Relaxed structures from a DFT study of the aqueous cleavage of the Si-F bond of SiH3-F by water; 3 further explicit waters

They can include metastable forms and fragments. Learned potentials proposed many of the starting structures.

The reactants' complex (1 F, 11 H, 4 O and 1 Si atoms, singlet), relaxed in B3LYP-D4 in a continuum of water:
17
pbc="F F F"
Si 1.021 1.794 1.161
F 1.786 1.749 -0.285
O -1.637 -1.101 0.988
O 0.742 -0.453 -2.013
O -1.807 0.35 -1.338
O 0.735 -2.19 0.13
H -0.397 2.101 0.891
H 1.194 0.466 1.782
H 1.673 2.859 1.95
H -1.835 1.29 -1.104
H -0.792 -1.563 0.76
H 1.324 0.279 -1.752
H -0.17 -0.11 -1.843
H -2.297 -1.805 1.074
H -1.837 -0.129 -0.472
H 1.464 -1.949 0.722
H 0.832 -1.589 -0.652

The products' complex (1 F, 11 H, 4 O and 1 Si atoms, singlet), relaxed in B3LYP-D4 in a continuum of water:
17
pbc="F F F"
Si 0.902 0.656 -2.623
F -0.856 -2.009 2.071
O -1.593 0.233 2.51
O 0.898 0.391 -0.989
O 0.915 -2.076 -0.004
O -0.351 1.923 0.884
H 0.794 2.121 -2.807
H 2.16 0.162 -3.241
H -0.245 -0.021 -3.28
H -2.543 0.33 2.338
H -1.186 -1.046 2.251
H 0.906 -0.549 -0.642
H 0.135 1.399 0.199
H 0.601 -2.73 -0.647
H 0.263 -2.103 0.731
H 0.332 2.433 1.348
H -1.132 0.884 1.899

An intermediate (1 F, 11 H, 4 O and 1 Si atoms, singlet), relaxed in B3LYP-D4 in a continuum of water:
17
pbc="F F F"
Si -1.048 1.713 1.331
F -2.217 2.081 2.464
O 0.563 1.135 -0.316
O -0.802 -0.509 -2.086
O 0.208 -2.631 -0.641
O 1.981 -0.95 0.591
H -1.256 0.262 1.181
H 0.173 2.131 2.045
H -1.47 2.565 0.205
H 1.177 0.432 0.04
H 1.127 1.867 -0.613
H -0.363 0.178 -1.533
H -1.752 -0.367 -1.954
H 0.604 -3.272 -1.252
H -0.208 -1.944 -1.219
H 1.387 -1.643 0.205
H 1.898 -1.047 1.552

An intermediate (1 F, 11 H, 4 O and 1 Si atoms, singlet), relaxed in B3LYP-D4 in a continuum of water:
17
pbc="F F F"
Si -0.466 1.174 -1.947
F -0.523 2.719 -2.809
O -0.367 -0.408 -0.956
O -1.48 -0.304 1.42
O 0.742 -0.482 2.529
O 1.9 -0.69 0.337
H -0.006 1.869 -0.714
H -1.919 0.957 -2.202
H 0.513 0.642 -2.938
H -1.147 -0.38 0.468
H -0.617 -1.199 -1.458
H -2.046 -1.077 1.573
H -0.25 -0.396 2.153
H 2.284 -1.568 0.182
H 1.33 -0.579 1.644
H 0.979 0.358 2.962
H 1.072 -0.637 -0.243
